Relaxed crystal structures

MgV4O8 (P-1), relaxed in r2SCAN+U:
{"group": "P-1", "cell": {"a": 5.685, "b": 5.695, "c": 5.81, "alpha": 105.43, "beta": 105.25, "gamma": 117.22}, "sites": [["Mg", "1a", 0, 0, 0], ["V", "2i", 0.2494, 0.7591, 0.4948], ["V", "2i", 0.2733, 0.7075, 0.9826], ["O", "2i", 0.1662, 0.4555, 0.1566], ["O", "2i", 0.2079, 0.4846, 0.6686], ["O", "2i", 0.2959, 0.0087, 0.8403], ["O", "2i", 0.3009, 0.993, 0.2996]]}

CaV4O8 (C2/m), relaxed in r2SCAN+U:
{"group": "C2/m", "cell": {"a": 10.044, "b": 5.923, "c": 7.488, "beta": 132.26}, "sites": [["Ca", "2a", 0, 0, 0], ["V", "4h", 0, 0.2411, 0.5], ["V", "4i", 0.2814, 0, 0.5438], ["O", "4i", 0.0074, 0, 0.3259], ["O", "4i", 0.5119, 0, 0.6908], ["O", "8j", 0.2341, 0.2408, 0.313]]}

RaV4O8 (C2/m), relaxed in r2SCAN+U:
{"group": "C2/m", "cell": {"a": 10.038, "b": 5.955, "c": 8.263, "beta": 127.81}, "sites": [["Ra", "2a", 0, 0, 0], ["V", "4h", 0, 0.2418, 0.5], ["V", "4i", 0.2714, 0, 0.5267], ["O", "4i", 0.017, 0, 0.3502], ["O", "4i", 0.496, 0, 0.6619], ["O", "8j", 0.2496, 0.246, 0.3426]]}
